Relaxed structures from a DFT study of Fe on Ga's site at the threading edge (a-type) dislocation in GaN (P63mc)

They can include metastable forms and reference structures, such as a clean host or a free molecule. Learned potentials proposed many of the starting structures, and made any amorphous part.

The defect in the perfect supercell (FeGa335N336, net moment 5 μB), relaxed in r2SCAN:
672
Lattice="17.5099 -19.2996 0 20.6935 19.2996 0 0 0 10.3674" pbc="T T T"
N 15.917 -14.703 1.948
N 19.102 -14.703 1.948
N 22.286 -14.704 1.948
N 11.142 -11.947 1.949
N 14.325 -11.946 1.949
N 17.51 -11.947 1.948
N 20.695 -11.946 1.949
N 23.878 -11.947 1.949
N 9.55 -9.19 1.949
N 12.734 -9.19 1.949
N 15.918 -9.19 1.949
N 19.102 -9.19 1.949
N 22.286 -9.19 1.949
N 25.469 -9.19 1.949
N 7.959 -6.433 1.949
N 11.142 -6.433 1.949
N 14.326 -6.433 1.949
N 17.51 -6.433 1.949
N 20.694 -6.433 1.949
N 23.877 -6.433 1.949
N 27.061 -6.433 1.949
N 30.244 -6.434 1.949
N 6.367 -3.676 1.949
N 9.551 -3.676 1.949
N 12.734 -3.676 1.949
N 15.918 -3.676 1.949
N 19.102 -3.676 1.949
N 22.285 -3.676 1.949
N 25.469 -3.676 1.949
N 28.652 -3.676 1.949
N 31.836 -3.677 1.949
N 1.593 -0.92 1.948
N 4.776 -0.919 1.948
N 7.959 -0.919 1.949
N 11.143 -0.919 1.949
N 14.326 -0.919 1.949
N 17.51 -0.919 1.949
N 20.694 -0.919 1.949
N 23.877 -0.919 1.949
N 27.06 -0.919 1.949
N 30.244 -0.919 1.949
N 33.427 -0.919 1.948
N 36.61 -0.921 1.948
N 3.185 1.838 1.948
N 6.368 1.838 1.949
N 9.552 1.838 1.949
N 12.735 1.838 1.949
N 15.918 1.838 1.949
N 19.102 1.838 1.949
N 22.285 1.838 1.949
N 25.469 1.838 1.949
N 28.652 1.838 1.949
N 31.835 1.838 1.949
N 35.018 1.838 1.948
N 7.96 4.595 1.949
N 11.143 4.595 1.949
N 14.326 4.595 1.949
N 17.51 4.595 1.949
N 20.693 4.595 1.949
N 23.877 4.595 1.949
N 27.06 4.595 1.949
N 30.244 4.595 1.949
N 33.427 4.596 1.948
N 9.551 7.352 1.949
N 12.735 7.352 1.949
N 15.918 7.352 1.949
N 19.102 7.352 1.949
N 22.285 7.352 1.949
N 25.469 7.352 1.949
N 28.652 7.352 1.949
N 11.143 10.109 1.949
N 14.326 10.109 1.949
N 17.51 10.109 1.949
N 20.694 10.109 1.949
N 23.877 10.109 1.949
N 27.061 10.109 1.949
N 15.918 12.866 1.949
N 19.102 12.866 1.949
N 22.285 12.866 1.949
N 25.469 12.866 1.949
N 17.509 15.622 1.949
N 20.694 15.623 1.948
N 23.877 15.622 1.949
N 17.51 -17.462 1.96
Ga 14.326 -15.623 2.586
Ga 17.51 -15.62 2.587
Ga 20.694 -15.623 2.586
Ga 12.734 -12.866 2.587
Ga 15.917 -12.865 2.587
Ga 19.102 -12.865 2.587
Ga 22.286 -12.866 2.587
Ga 11.142 -10.109 2.587
Ga 14.326 -10.108 2.587
Ga 17.51 -10.109 2.587
Ga 20.694 -10.108 2.587
Ga 23.877 -10.109 2.587
Ga 27.061 -10.109 2.587
Ga 9.551 -7.352 2.587
Ga 12.734 -7.352 2.587
Ga 15.918 -7.352 2.587
Ga 19.102 -7.352 2.587
Ga 22.285 -7.352 2.587
Ga 25.469 -7.352 2.587
Ga 28.653 -7.352 2.587
Ga 4.776 -4.596 2.587
Ga 7.959 -4.595 2.587
Ga 11.143 -4.595 2.587
Ga 14.326 -4.595 2.587
Ga 17.51 -4.595 2.587
Ga 20.694 -4.595 2.587
Ga 23.877 -4.595 2.587
Ga 27.061 -4.595 2.587
Ga 30.244 -4.595 2.587
Ga 3.185 -1.839 2.587
Ga 6.368 -1.838 2.587
Ga 9.551 -1.838 2.587
Ga 12.735 -1.838 2.587
Ga 15.918 -1.838 2.587
Ga 19.102 -1.838 2.587
Ga 22.285 -1.838 2.587
Ga 25.469 -1.838 2.587
Ga 28.652 -1.838 2.587
Ga 31.836 -1.838 2.587
Ga 35.018 -1.839 2.587
Ga 1.595 0.917 2.588
Ga 4.777 0.919 2.587
Ga 7.96 0.919 2.587
Ga 11.143 0.919 2.587
Ga 14.326 0.919 2.587
Ga 17.51 0.919 2.587
Ga 20.693 0.919 2.587
Ga 23.877 0.919 2.587
Ga 27.06 0.919 2.587
Ga 30.243 0.919 2.587
Ga 33.426 0.919 2.587
Ga 36.608 0.917 2.587
Ga 6.368 3.676 2.587
Ga 9.551 3.676 2.587
Ga 12.735 3.676 2.587
Ga 15.918 3.676 2.587
Ga 19.102 3.676 2.587
Ga 22.285 3.676 2.587
Ga 25.469 3.676 2.587
Ga 28.652 3.676 2.587
Ga 31.835 3.676 2.587
Ga 7.959 6.433 2.587
Ga 11.143 6.433 2.587
Ga 14.326 6.433 2.587
Ga 17.51 6.433 2.587
Ga 20.694 6.433 2.587
Ga 23.877 6.433 2.587
Ga 27.06 6.433 2.587
Ga 30.244 6.433 2.587
Ga 12.734 9.19 2.587
Ga 15.918 9.19 2.587
Ga 19.102 9.19 2.587
Ga 22.285 9.19 2.587
Ga 25.469 9.19 2.587
Ga 28.652 9.19 2.587
Ga 14.326 11.947 2.587
Ga 17.51 11.947 2.587
Ga 20.694 11.947 2.587
Ga 23.877 11.947 2.587
Ga 27.061 11.947 2.587
Ga 15.918 14.704 2.587
Ga 19.102 14.704 2.587
Ga 22.285 14.704 2.587
Ga 20.693 17.461 2.586
N 14.325 -15.623 4.539
N 17.51 -15.621 4.542
N 20.694 -15.623 4.539
N 12.734 -12.866 4.54
N 15.918 -12.865 4.54
N 19.102 -12.865 4.54
N 22.286 -12.866 4.54
N 11.142 -10.109 4.54
N 14.326 -10.109 4.54
N 17.51 -10.109 4.54
N 20.694 -10.109 4.54
N 23.877 -10.109 4.54
N 27.061 -10.109 4.54
N 9.551 -7.352 4.54
N 12.734 -7.352 4.54
N 15.918 -7.352 4.54
N 19.102 -7.352 4.54
N 22.285 -7.352 4.54
N 25.469 -7.352 4.54
N 28.653 -7.352 4.54
N 4.776 -4.596 4.54
N 7.959 -4.595 4.54
N 11.143 -4.595 4.54
N 14.326 -4.595 4.54
N 17.51 -4.595 4.54
N 20.694 -4.595 4.54
N 23.877 -4.595 4.54
N 27.061 -4.595 4.54
N 30.244 -4.595 4.54
N 3.184 -1.839 4.54
N 6.367 -1.838 4.54
N 9.551 -1.838 4.54
N 12.735 -1.838 4.54
N 15.918 -1.838 4.54
N 19.102 -1.838 4.54
N 22.285 -1.838 4.54
N 25.469 -1.838 4.54
N 28.652 -1.838 4.54
N 31.836 -1.838 4.54
N 35.019 -1.839 4.54
N 1.594 0.918 4.542
N 4.777 0.919 4.54
N 7.96 0.919 4.54
N 11.143 0.919 4.54
N 14.326 0.919 4.54
N 17.51 0.919 4.54
N 20.694 0.919 4.54
N 23.877 0.919 4.54
N 27.06 0.919 4.54
N 30.244 0.919 4.54
N 33.427 0.919 4.54
N 36.609 0.918 4.542
N 6.368 3.676 4.54
N 9.551 3.676 4.54
N 12.735 3.676 4.54
N 15.918 3.676 4.54
N 19.102 3.676 4.54
N 22.285 3.676 4.54
N 25.469 3.676 4.54
N 28.652 3.676 4.54
N 31.836 3.676 4.54
N 7.959 6.433 4.54
N 11.143 6.433 4.54
N 14.326 6.433 4.54
N 17.51 6.433 4.54
N 20.694 6.433 4.54
N 23.877 6.433 4.54
N 27.06 6.433 4.54
N 30.244 6.433 4.54
N 12.734 9.19 4.54
N 15.918 9.19 4.54
N 19.102 9.19 4.54
N 22.285 9.19 4.54
N 25.469 9.19 4.54
N 28.652 9.19 4.54
N 14.326 11.947 4.54
N 17.51 11.947 4.54
N 20.693 11.947 4.54
N 23.877 11.947 4.54
N 27.061 11.947 4.54
N 15.918 14.704 4.541
N 19.102 14.704 4.54
N 22.285 14.704 4.54
N 20.694 17.461 4.539
Ga 17.51 -17.462 5.175
Ga 15.917 -14.703 5.178
Ga 19.103 -14.703 5.178
Ga 22.286 -14.704 5.179
Ga 11.142 -11.947 5.179
Ga 14.326 -11.947 5.179
Ga 17.51 -11.947 5.179
Ga 20.694 -11.947 5.179
Ga 23.878 -11.947 5.179
Ga 9.551 -9.19 5.179
Ga 12.734 -9.19 5.179
Ga 15.918 -9.19 5.179
Ga 19.102 -9.19 5.179
Ga 22.286 -9.19 5.179
Ga 25.469 -9.19 5.179
Ga 7.959 -6.433 5.179
Ga 11.142 -6.433 5.179
Ga 14.326 -6.433 5.179
Ga 17.51 -6.433 5.179
Ga 20.694 -6.433 5.179
Ga 23.877 -6.433 5.179
Ga 27.061 -6.433 5.179
Ga 30.244 -6.433 5.179
Ga 6.367 -3.676 5.179
Ga 9.551 -3.676 5.179
Ga 12.734 -3.676 5.179
Ga 15.918 -3.676 5.179
Ga 19.102 -3.676 5.179
Ga 22.285 -3.676 5.179
Ga 25.469 -3.676 5.179
Ga 28.652 -3.676 5.179
Ga 31.836 -3.676 5.179
Ga 1.592 -0.921 5.178
Ga 4.776 -0.919 5.179
Ga 7.959 -0.919 5.179
Ga 11.143 -0.919 5.179
Ga 14.326 -0.919 5.179
Ga 17.51 -0.919 5.179
Ga 20.694 -0.919 5.179
Ga 23.877 -0.919 5.179
Ga 27.061 -0.919 5.179
Ga 30.244 -0.919 5.179
Ga 33.428 -0.919 5.179
Ga 36.611 -0.921 5.178
Ga 3.185 1.839 5.178
Ga 6.368 1.838 5.179
Ga 9.551 1.838 5.179
Ga 12.735 1.838 5.179
Ga 15.918 1.838 5.179
Ga 19.102 1.838 5.179
Ga 22.285 1.838 5.179
Ga 25.469 1.838 5.179
Ga 28.652 1.838 5.179
Ga 31.835 1.838 5.179
Ga 35.018 1.839 5.178
Ga 7.959 4.595 5.179
Ga 11.143 4.595 5.179
Ga 14.326 4.595 5.179
Ga 17.51 4.595 5.179
Ga 20.694 4.595 5.179
Ga 23.877 4.595 5.179
Ga 27.06 4.595 5.179
Ga 30.244 4.595 5.179
Ga 33.427 4.596 5.179
Ga 9.551 7.352 5.179
Ga 12.735 7.352 5.179
Ga 15.918 7.352 5.179
Ga 19.102 7.352 5.179
Ga 22.285 7.352 5.179
Ga 25.469 7.352 5.179
Ga 28.652 7.352 5.179
Ga 11.143 10.109 5.179
Ga 14.326 10.109 5.179
Ga 17.51 10.109 5.179
Ga 20.694 10.109 5.179
Ga 23.877 10.109 5.179
Ga 27.061 10.109 5.179
Ga 15.918 12.866 5.179
Ga 19.102 12.866 5.179
Ga 22.285 12.866 5.179
Ga 25.469 12.866 5.179
Ga 17.509 15.623 5.179
Ga 20.694 15.623 5.179
Ga 23.877 15.623 5.179
N 17.51 -17.462 7.13
N 15.916 -14.703 7.131
N 19.104 -14.703 7.131
N 22.286 -14.704 7.132
N 11.142 -11.947 7.132
N 14.326 -11.947 7.132
N 17.51 -11.947 7.132
N 20.694 -11.947 7.132
N 23.878 -11.947 7.132
N 9.55 -9.19 7.132
N 12.734 -9.19 7.132
N 15.918 -9.19 7.132
N 19.102 -9.19 7.132
N 22.286 -9.19 7.132
N 25.469 -9.19 7.132
N 7.959 -6.433 7.132
N 11.142 -6.433 7.132
N 14.326 -6.433 7.132
N 17.51 -6.433 7.132
N 20.694 -6.433 7.132
N 23.877 -6.433 7.132
N 27.061 -6.433 7.132
N 30.244 -6.433 7.132
N 6.367 -3.676 7.132
N 9.551 -3.676 7.132
N 12.734 -3.676 7.132
N 15.918 -3.676 7.132
N 19.102 -3.676 7.132
N 22.285 -3.676 7.132
N 25.469 -3.676 7.132
N 28.652 -3.676 7.132
N 31.836 -3.676 7.132
N 1.592 -0.921 7.131
N 4.775 -0.919 7.133
N 7.959 -0.919 7.132
N 11.143 -0.919 7.132
N 14.326 -0.919 7.132
N 17.51 -0.919 7.132
N 20.694 -0.919 7.132
N 23.877 -0.919 7.132
N 27.061 -0.919 7.132
N 30.244 -0.919 7.132
N 33.428 -0.919 7.133
N 36.612 -0.921 7.131
N 3.185 1.839 7.131
N 6.368 1.838 7.132
N 9.551 1.838 7.132
N 12.735 1.838 7.132
N 15.918 1.838 7.132
N 19.102 1.838 7.132
N 22.285 1.838 7.132
N 25.469 1.838 7.132
N 28.652 1.838 7.132
N 31.835 1.838 7.132
N 35.018 1.839 7.131
N 7.96 4.595 7.132
N 11.143 4.595 7.132
N 14.326 4.595 7.132
N 17.51 4.595 7.132
N 20.693 4.595 7.132
N 23.877 4.595 7.132
N 27.06 4.595 7.132
N 30.244 4.595 7.132
N 33.427 4.596 7.132
N 9.551 7.352 7.132
N 12.735 7.352 7.132
N 15.918 7.352 7.132
N 19.102 7.352 7.132
N 22.285 7.352 7.132
N 25.469 7.352 7.132
N 28.652 7.352 7.132
N 11.143 10.109 7.132
N 14.326 10.109 7.132
N 17.51 10.109 7.132
N 20.694 10.109 7.132
N 23.877 10.109 7.132
N 27.061 10.109 7.132
N 15.918 12.866 7.132
N 19.102 12.866 7.132
N 22.285 12.866 7.132
N 25.469 12.866 7.132
N 17.51 15.623 7.132
N 20.694 15.622 7.132
N 23.877 15.623 7.132
Ga 14.325 -15.623 7.77
Ga 17.51 -15.621 7.766
Ga 20.694 -15.623 7.77
Ga 12.734 -12.866 7.771
Ga 15.917 -12.866 7.771
Ga 19.102 -12.866 7.771
Ga 22.286 -12.866 7.771
Ga 11.142 -10.109 7.771
Ga 14.326 -10.109 7.771
Ga 17.51 -10.109 7.771
Ga 20.694 -10.109 7.771
Ga 23.877 -10.109 7.771
Ga 27.061 -10.109 7.771
Ga 9.551 -7.352 7.771
Ga 12.734 -7.352 7.771
Ga 15.918 -7.352 7.771
Ga 19.102 -7.352 7.771
Ga 22.285 -7.352 7.771
Ga 25.469 -7.352 7.771
Ga 28.653 -7.352 7.771
Ga 4.776 -4.596 7.771
Ga 7.959 -4.595 7.771
Ga 11.143 -4.595 7.771
Ga 14.326 -4.595 7.771
Ga 17.51 -4.595 7.771
Ga 20.694 -4.595 7.771
Ga 23.877 -4.595 7.771
Ga 27.061 -4.595 7.771
Ga 30.244 -4.595 7.771
Ga 3.184 -1.839 7.771
Ga 6.367 -1.838 7.771
Ga 9.551 -1.838 7.771
Ga 12.735 -1.838 7.771
Ga 15.918 -1.838 7.771
Ga 19.102 -1.838 7.771
Ga 22.285 -1.838 7.771
Ga 25.469 -1.838 7.771
Ga 28.652 -1.838 7.771
Ga 31.836 -1.838 7.771
Ga 35.019 -1.839 7.771
Ga 1.594 0.918 7.767
Ga 4.776 0.919 7.771
Ga 7.96 0.919 7.771
Ga 11.143 0.919 7.771
Ga 14.326 0.919 7.771
Ga 17.51 0.919 7.771
Ga 20.694 0.919 7.771
Ga 23.877 0.919 7.771
Ga 27.06 0.919 7.771
Ga 30.244 0.919 7.771
Ga 33.427 0.919 7.771
Ga 36.609 0.918 7.766
Ga 6.368 3.676 7.771
Ga 9.551 3.676 7.771
Ga 12.735 3.676 7.771
Ga 15.918 3.676 7.771
Ga 19.102 3.676 7.771
Ga 22.285 3.676 7.771
Ga 25.469 3.676 7.771
Ga 28.652 3.676 7.771
Ga 31.835 3.676 7.771
Ga 7.959 6.433 7.771
Ga 11.143 6.433 7.771
Ga 14.326 6.433 7.771
Ga 17.51 6.433 7.771
Ga 20.694 6.433 7.771
Ga 23.877 6.433 7.771
Ga 27.06 6.433 7.771
Ga 30.244 6.433 7.771
Ga 12.734 9.19 7.771
Ga 15.918 9.19 7.771
Ga 19.102 9.19 7.771
Ga 22.285 9.19 7.771
Ga 25.469 9.19 7.771
Ga 28.652 9.19 7.771
Ga 14.326 11.947 7.771
Ga 17.51 11.947 7.771
Ga 20.694 11.947 7.771
Ga 23.877 11.947 7.771
Ga 27.061 11.947 7.771
Ga 15.918 14.704 7.771
Ga 19.101 14.704 7.771
Ga 22.285 14.704 7.771
Ga 20.694 17.46 7.77
N 14.325 -15.623 9.724
N 17.51 -15.602 9.717
N 20.695 -15.623 9.724
N 12.733 -12.866 9.724
N 15.915 -12.861 9.724
N 19.104 -12.862 9.724
N 22.286 -12.866 9.724
N 11.142 -10.109 9.724
N 14.325 -10.107 9.724
N 17.51 -10.108 9.724
N 20.694 -10.107 9.724
N 23.878 -10.109 9.724
N 27.061 -10.109 9.724
N 9.551 -7.352 9.724
N 12.734 -7.351 9.724
N 15.918 -7.352 9.724
N 19.102 -7.352 9.724
N 22.286 -7.351 9.724
N 25.469 -7.352 9.724
N 28.652 -7.352 9.724
N 4.776 -4.597 9.724
N 7.959 -4.595 9.724
N 11.143 -4.595 9.724
N 14.326 -4.595 9.724
N 17.51 -4.595 9.724
N 20.694 -4.595 9.724
N 23.877 -4.595 9.724
N 27.061 -4.595 9.724
N 30.244 -4.595 9.724
N 3.186 -1.843 9.724
N 6.368 -1.838 9.724
N 9.551 -1.838 9.724
N 12.735 -1.838 9.724
N 15.918 -1.838 9.724
N 19.102 -1.838 9.724
N 22.285 -1.838 9.724
N 25.469 -1.838 9.724
N 28.652 -1.838 9.724
N 31.835 -1.839 9.724
N 35.017 -1.843 9.724
N 1.609 0.909 9.717
N 4.781 0.919 9.724
N 7.961 0.919 9.724
N 11.143 0.919 9.724
N 14.327 0.919 9.724
N 17.51 0.919 9.724
N 20.693 0.919 9.724
N 23.877 0.919 9.724
N 27.06 0.919 9.724
N 30.242 0.919 9.724
N 33.423 0.919 9.724
N 36.594 0.909 9.717
N 6.368 3.677 9.724
N 9.552 3.676 9.724
N 12.735 3.676 9.724
N 15.918 3.676 9.724
N 19.102 3.676 9.724
N 22.285 3.676 9.724
N 25.469 3.676 9.724
N 28.652 3.676 9.724
N 31.835 3.677 9.724
N 7.96 6.433 9.724
N 11.143 6.433 9.724
N 14.326 6.433 9.724
N 17.51 6.433 9.724
N 20.694 6.433 9.724
N 23.877 6.433 9.724
N 27.06 6.433 9.724
N 30.244 6.434 9.724
N 12.734 9.19 9.724
N 15.918 9.19 9.724
N 19.102 9.19 9.724
N 22.285 9.19 9.724
N 25.469 9.19 9.724
N 28.652 9.19 9.724
N 14.326 11.947 9.724
N 17.51 11.947 9.724
N 20.694 11.947 9.724
N 23.877 11.947 9.724
N 27.061 11.947 9.724
N 15.917 14.703 9.724
N 19.102 14.703 9.724
N 22.285 14.703 9.724
N 20.694 17.46 9.724
Fe 17.51 -17.461 10.36
Ga 15.915 -14.701 10.363
Ga 19.105 -14.701 10.363
Ga 22.287 -14.704 10.362
Ga 11.142 -11.947 10.363
Ga 14.324 -11.945 10.363
Ga 17.51 -11.947 10.362
Ga 20.695 -11.945 10.363
Ga 23.878 -11.947 10.363
Ga 9.55 -9.19 10.363
Ga 12.734 -9.189 10.363
Ga 15.918 -9.19 10.363
Ga 19.102 -9.19 10.363
Ga 22.286 -9.189 10.363
Ga 25.469 -9.19 10.363
Ga 7.959 -6.433 10.363
Ga 11.142 -6.433 10.363
Ga 14.326 -6.433 10.363
Ga 17.51 -6.433 10.363
Ga 20.694 -6.433 10.363
Ga 23.877 -6.433 10.363
Ga 27.061 -6.433 10.363
Ga 30.244 -6.434 10.363
Ga 6.367 -3.676 10.363
Ga 9.551 -3.676 10.363
Ga 12.734 -3.676 10.363
Ga 15.918 -3.676 10.363
Ga 19.102 -3.676 10.363
Ga 22.285 -3.676 10.363
Ga 25.469 -3.676 10.363
Ga 28.652 -3.676 10.363
Ga 31.836 -3.677 10.363
Ga 1.593 -0.924 10.363
Ga 4.776 -0.919 10.362
Ga 7.959 -0.919 10.363
Ga 11.143 -0.919 10.363
Ga 14.326 -0.919 10.363
Ga 17.51 -0.919 10.363
Ga 20.694 -0.919 10.363
Ga 23.877 -0.919 10.363
Ga 27.06 -0.919 10.363
Ga 30.244 -0.919 10.363
Ga 33.428 -0.919 10.362
Ga 36.61 -0.923 10.363
Ga 3.188 1.839 10.363
Ga 6.37 1.839 10.363
Ga 9.552 1.838 10.363
Ga 12.735 1.838 10.363
Ga 15.918 1.838 10.363
Ga 19.102 1.838 10.363
Ga 22.285 1.838 10.363
Ga 25.468 1.838 10.363
Ga 28.651 1.838 10.363
Ga 31.833 1.839 10.363
Ga 35.015 1.839 10.363
Ga 7.96 4.596 10.363
Ga 11.143 4.595 10.363
Ga 14.326 4.595 10.363
Ga 17.51 4.595 10.363
Ga 20.693 4.595 10.363
Ga 23.877 4.595 10.363
Ga 27.06 4.595 10.363
Ga 30.243 4.596 10.363
Ga 33.426 4.596 10.362
Ga 9.551 7.352 10.363
Ga 12.735 7.352 10.363
Ga 15.918 7.352 10.363
Ga 19.102 7.352 10.363
Ga 22.285 7.352 10.363
Ga 25.469 7.352 10.363
Ga 28.652 7.352 10.363
Ga 11.143 10.109 10.363
Ga 14.326 10.109 10.363
Ga 17.51 10.109 10.363
Ga 20.694 10.109 10.363
Ga 23.877 10.109 10.363
Ga 27.061 10.109 10.363
Ga 15.918 12.865 10.363
Ga 19.102 12.865 10.363
Ga 22.285 12.865 10.363
Ga 25.469 12.865 10.363
Ga 17.509 15.62 10.363
Ga 20.693 15.622 10.363
Ga 23.878 15.62 10.363
